Computed properties of GaSb2O4Br (P4/mmm)

This crystal was derived from InSb2O4Br (P4/mmm; itself a constructed crystal) by replacing In by Ga.

The geometry is from HSE06 (VASP, 520 eV cutoff) under symmetry constraints. Values from r2SCAN (VASP) and the machine-learned potential MACE-MPA-0 follow a separate relaxation.

Computing times, on virtual CPUs of a shared Intel Xeon server
Method | k-points | One run
HSE06 (VASP) | 4×4×2 | 8.7 min on 6 CPUs
r2SCAN (VASP) | 7×7×3 | 94 s on 1 CPU
r2SCAN+D4 (VASP) | 7×7×3 | 2.2 min on 1 CPU
TASK (VASP) | 7×7×3 | 64 s on 1 CPU
M11 (VASP) | 4×4×2 | 6.4 min on 6 CPUs
HSE06+BSE (VASP) | 8×8×4 | 17 min on 16 CPUs
MACE-MPA-0 | n/a | under 1 s on 1 CPU
One run is the wall time to compute the 8-atom cell from scratch, at fixed geometry with those k-points, plus any analysis of its bands, orbitals and charges, which differs between methods. Semilocal runs correct the energies, forces and stresses of HSE06 (VASP) for a coarse k-mesh, and a single run's time leaves them out. The time of a method with +BSE in its name includes its semilocal bands and screening, but not the run whose gap it borrows.

A machine-learned potential finds that this structure, once disturbed, distorts and gains at least 112 meV per atom. Spin-orbit coupling is left out of the properties listed below, though the crystal holds Sb. The formation energy's elemental references include the Br2 molecule. Optical values are for the mean permittivity over polarisations, from direct transitions, broadened by 0.1 eV or more, and lack excitons, local fields and phonons. They have a k-mesh of their own (18×18×8), which can leave them a few per cent off. For HSE06 they come from its own bands, often on a coarser mesh. The onset of absorption is not the band gap. In tests on known crystals, it was typically 23% too low in PBEsol and 8% too low in r2SCAN, but 9% too high with the hybrid HSE06. The HSE06 k-mesh is coarse, which can put its gap about 0.05 eV off.

Band gap (eV): HSE06 gives 2.17, r2SCAN gives 1.68
Formation energy (eV/atom): HSE06 gives −1.249, r2SCAN gives −1.404, MACE-MPA-0 gives −1.421
Volume per atom (Å³): HSE06 gives 14.79, r2SCAN gives 14.91, MACE-MPA-0 gives 15.28
Onset of strong absorption (10 per μm), in eV: HSE06 gives 3.83, r2SCAN gives 3.26

In HSE06 the gap is indirect; the valence edge is mainly O p, Sb s and Br p; the conduction edge is mainly Sb p. M11 typically makes a semiconductor's gap 4.2 eV too wide. The hybrid M11 in the program VASP disagrees on the band gap, giving 7.01 eV. Local-orbital vdW-DF in the program SIESTA disagrees on the volume per atom, giving 16.62 Å³.

At 0 K, PBEsol in the program VASP finds it unstable, with imaginary vibration at the zone centre (down to 91i cm⁻¹).

The crystal is tetragonal, P4/mmm (No. 123), with a = 3.627 Å, c = 8.996 Å. Its sites are O 4i (0, 1/2, 0.137); Br 1b (0, 0, 1/2); Ga 1a (0, 0, 0); Sb 2h (1/2, 1/2, 0.260).